Relaxed structures from a DFT study of HBr adsorbed on Si(111), with one Cl on each top Si atom

They can include metastable forms and reference structures, such as a clean host or a free molecule. Learned potentials proposed many of the starting structures, and made any amorphous part.

A slab (BrCl9H10Si54), relaxed in r2SCAN+rVV10 with the first 27 atoms held:
74
Lattice="11.531 0 0 -5.7655 9.9862 0 0 0 28" pbc="T T F"
H 1.921 1.11 5
H 5.765 1.11 5
H 9.609 1.11 5
H 0 4.439 5
H 3.843 4.439 5
H 7.687 4.439 5
H -1.922 7.767 5
H 1.921 7.767 5
H 5.765 7.767 5
Si 1.922 1.11 6.495
Si 5.766 1.11 6.495
Si 9.609 1.11 6.495
Si 0 4.438 6.495
Si 3.844 4.438 6.495
Si 7.687 4.438 6.495
Si -1.922 7.767 6.495
Si 1.922 7.767 6.495
Si 5.766 7.767 6.495
Si 0 0 7.28
Si 3.844 0 7.28
Si 7.687 0 7.28
Si -1.922 3.329 7.28
Si 1.922 3.329 7.28
Si 5.766 3.329 7.28
Si -3.844 6.657 7.28
Si 0 6.657 7.28
Si 3.844 6.657 7.28
Si 0 0 9.629
Si 3.843 -0.001 9.628
Si 7.688 -0.001 9.628
Si -1.921 3.328 9.629
Si 1.921 3.328 9.629
Si 5.766 3.329 9.628
Si -3.844 6.658 9.628
Si 0 6.657 9.628
Si 3.844 6.657 9.628
Si 0.001 2.218 10.416
Si 3.844 2.218 10.414
Si 7.688 2.218 10.414
Si -1.921 5.547 10.414
Si 1.922 5.547 10.414
Si 5.766 5.547 10.414
Si -3.843 8.876 10.416
Si 0.001 8.876 10.414
Si 3.845 8.876 10.416
Si 0 2.218 12.772
Si 3.842 2.217 12.769
Si 7.689 2.217 12.769
Si -1.92 5.548 12.769
Si 1.92 5.548 12.769
Si 5.766 5.549 12.769
Si -3.844 8.876 12.772
Si 0 8.873 12.769
Si 3.844 8.876 12.772
Si 1.922 1.108 13.544
Si 5.766 1.107 13.534
Si 9.61 1.108 13.544
Si 0 4.436 13.542
Si 3.843 4.438 13.534
Si 7.689 4.438 13.534
Si -1.922 7.766 13.542
Si 1.923 7.766 13.542
Si 5.766 7.766 13.544
Cl 1.927 1.11 15.604
Cl 5.766 1.096 15.6
Cl 9.605 1.11 15.604
Cl 0.001 4.437 15.603
Cl 3.834 4.443 15.6
Cl 7.698 4.443 15.6
Cl -1.92 7.765 15.603
Cl 1.922 7.765 15.603
Cl 5.766 7.759 15.604
H 5.761 3.332 17.351
Br 5.766 3.331 18.773
